Relaxed surfaces of Zn2AlO2N (Cmc21)

Miller indices refer to the conventional cell with roughly a = 3.2 Å, b = 16.5 Å, c = 5.1 Å. A slab's termination, or an adsorbate's site, needn't be the most stable one. Unless it was free, the lattice is the bulk crystal's, which may come from another functional.

A (010) slab (4 Al, 4 N, 8 O and 8 Zn atoms), relaxed in r2SCAN+rVV10:
24
Lattice="3.1523 0 0 0 5.109 0 0 0 28.7656" pbc="T T F"
O 0 3.046 6.952
Zn 0 4.856 7.274
Zn 1.576 2.57 7.972
O 1.576 0.543 8.059
Al 1.576 0.032 9.84
N 1.576 3.272 9.883
N 0 0.721 10.566
Al 0 2.599 10.633
Zn 0 0.021 12.416
O 0 3.098 12.395
Zn 1.576 2.512 13.432
O 1.576 0.537 13.489
O 1.576 3.092 15.277
Zn 1.576 5.066 15.334
O 0 0.544 16.37
Zn 0 2.575 16.35
Al 0 0.044 18.132
N 0 3.275 18.199
N 1.576 0.718 18.883
Al 1.576 2.587 18.926
O 1.576 3.097 20.706
Zn 1.576 0.015 20.794
Zn 0 2.301 21.492
O 0 0.491 21.814

A (130) slab (8 Al, 8 N, 16 O and 16 Zn atoms), relaxed in r2SCAN+rVV10:
48
Lattice="5.109 0 0 0 9.5646 0 0 0 23.2044" pbc="T T F"
O 0.501 0.033 7.012
N 0.719 6.246 7.039
O 0.546 3.3 7.111
Zn 2.326 -0.001 7.293
Zn 2.415 3.315 7.341
Al 2.434 6.334 7.358
Zn 0.027 7.88 7.698
Zn 5.057 1.641 7.837
O 3.115 7.89 7.845
O 3.088 1.608 7.923
Al 0.046 4.805 7.919
N 3.286 4.884 8.054
N 0.72 4.679 9.72
O 0.542 1.728 9.816
Al 2.583 4.766 9.826
O 0.537 8.014 9.757
Zn 2.488 7.982 9.828
Zn 2.563 1.73 9.878
Zn 5.074 0.048 10.648
Zn 0.039 6.305 10.582
O 3.103 6.303 10.636
O 3.096 0.02 10.682
Al 0.042 3.241 10.687
N 3.279 3.327 10.77
N 0.725 3.121 12.435
Al 2.596 3.207 12.518
O 0.542 6.427 12.522
O 0.548 0.145 12.568
Zn 2.594 0.143 12.623
Zn 2.52 6.399 12.557
Zn 0.008 4.717 13.327
Al 0.028 1.681 13.379
O 3.096 4.72 13.389
O 3.091 7.998 13.448
Zn 5.042 8.03 13.376
N 3.275 1.769 13.485
N 0.731 1.564 15.151
Al 2.6 1.642 15.285
O 0.534 4.84 15.282
Zn 2.503 4.807 15.367
O 0.561 8.122 15.359
Zn 2.581 8.132 15.506
Al 4.988 0.114 15.846
Zn 4.969 3.132 15.864
Zn 4.88 6.449 15.911
O 3.1 3.148 16.093
N 3.273 0.201 16.166
O 3.055 6.414 16.193

A (110) slab (8 Al, 8 N, 16 O and 16 Zn atoms), relaxed in r2SCAN+rVV10:
48
Lattice="5.109 0 0 0 8.462 0 0 0 25.5913" pbc="T T F"
O 0.57 2.606 6.913
Zn 2.459 2.748 7.089
N 3.28 4.409 7.363
Al 5.003 4.079 7.541
O 0.531 7.877 7.993
Zn 5.066 1.205 8.137
O 3.09 1.239 8.202
Zn 2.38 7.945 8.216
N 0.722 4.752 9.027
Al 2.591 4.866 9.002
Zn 0.005 6.572 9.301
O 3.091 6.578 9.366
O 0.528 1.982 9.992
Zn 2.57 2.001 10.016
Al 0.029 3.685 10.42
N 3.265 3.804 10.424
O 0.522 7.284 11.115
Zn 2.492 7.255 11.15
O 3.079 0.627 11.349
Zn 5.062 0.656 11.332
N 0.713 4.124 12.097
Al 2.583 4.224 12.112
Zn 0.015 5.934 12.463
O 3.086 5.939 12.479
O 0.531 1.349 13.113
Zn 2.569 1.354 13.128
Al 0.029 3.064 13.48
N 3.268 3.164 13.494
O 0.524 6.661 14.243
Zn 2.507 6.632 14.259
Zn 5.046 0.032 14.442
O 3.076 0.004 14.476
N 0.711 3.484 15.167
Al 2.583 3.603 15.171
Zn 0.016 5.287 15.575
O 3.083 5.306 15.599
O 0.536 0.71 16.226
Zn 2.56 0.716 16.291
Al 0.036 2.422 16.589
N 3.277 2.535 16.565
O 0.535 6.049 17.39
Zn 4.935 7.805 17.375
Zn 2.511 6.082 17.454
O 3.086 7.872 17.599
Al 2.449 3.208 18.05
N 0.726 2.878 18.228
Zn 5.013 4.539 18.503
O 3.124 4.682 18.678

A (150) slab (10 Al, 10 N, 20 O and 20 Zn atoms), relaxed in r2SCAN+rVV10:
60
Lattice="5.109 0 0 0 11.4556 0 0 0 24.9433" pbc="T T F"
O 0.557 0.783 6.973
Zn 2.442 0.672 7.194
O 3.054 10.336 7.343
Zn 4.888 10.619 7.516
N 0.721 3.699 7.608
Al 2.442 3.692 7.926
Al 0.049 2.086 8.106
N 3.28 2.105 8.237
O 0.516 6.992 8.378
Zn 0.037 5.148 8.621
Zn 2.351 6.881 8.631
O 3.119 5.102 8.763
O 0.534 10.09 9.25
Zn 2.561 10.071 9.224
O 3.096 8.234 9.712
Zn 5.06 8.248 9.678
N 0.713 1.531 9.831
Al 2.582 1.586 9.941
Al 0.036 11.365 10.461
N 3.271 11.415 10.521
Zn 2.495 4.745 10.719
O 0.538 4.799 10.665
Zn 0.043 2.931 11.041
O 3.1 2.904 11.084
O 0.542 7.94 11.565
Zn 2.571 7.932 11.602
O 3.095 6.062 11.982
Zn 5.074 6.092 11.967
N 0.721 10.838 12.117
Al 2.589 10.909 12.189
Al 0.035 9.221 12.754
N 3.275 9.292 12.826
O 0.541 2.613 12.962
Zn 2.52 2.582 12.976
Zn 0.016 0.743 13.341
O 3.097 0.735 13.378
Zn 2.598 5.743 13.903
O 0.545 5.77 13.859
Zn 5.049 3.93 14.224
O 3.092 3.876 14.278
N 0.716 8.715 14.422
Al 2.59 8.765 14.482
Al 0.028 7.088 15.003
N 3.268 7.144 15.112
O 0.542 0.441 15.231
Zn 2.506 0.427 15.266
O 3.088 10.04 15.693
Zn 0.006 10.059 15.72
O 0.564 3.573 16.181
Zn 4.906 1.794 16.312
Zn 2.592 3.526 16.322
O 3.071 1.682 16.565
N 0.726 6.57 16.707
Al 2.603 6.588 16.838
Al 4.996 4.983 17.017
N 3.275 4.976 17.335
Zn 2.334 9.512 17.428
O 0.499 9.794 17.6
Zn 4.996 8.002 17.75
O 3.112 7.891 17.971

A (010) slab (6 Al, 6 N, 12 O and 12 Zn atoms), relaxed in r2SCAN+rVV10 with the first 16 atoms held:
36
Lattice="3.1523 0 0 0 5.109 0 0 0 37.0795" pbc="T T F"
Zn 1.576 2.488 13.442
O 1.576 0.515 13.482
O 1.576 3.069 15.284
Zn 1.576 5.043 15.324
O 0 0.522 16.362
Zn 0 2.557 16.364
Al 0 0.016 18.115
N 0 3.252 18.21
N 1.576 0.697 18.87
Al 1.576 2.57 18.965
Zn 1.576 0.002 20.715
O 1.576 3.077 20.717
O 0 0.515 21.796
Zn 0 2.488 21.756
O 0 3.069 23.598
Zn 0 5.043 23.638
O 0 3.026 6.956
Zn 0 4.837 7.274
Zn 1.576 2.551 7.976
O 1.576 0.524 8.059
Al 1.576 0.013 9.839
N 1.576 3.252 9.887
N 0 0.7 10.565
Al 0 2.578 10.638
O 0 3.075 12.401
Zn 0 5.105 12.411
O 1.576 0.52 24.678
Zn 1.576 2.55 24.669
Al 1.576 0.024 26.442
N 1.576 3.255 26.514
N 0 0.698 27.192
Al 0 2.567 27.24
O 0 3.078 29.02
Zn 0 5.105 29.103
Zn 1.576 2.283 29.806
O 1.576 0.472 30.124
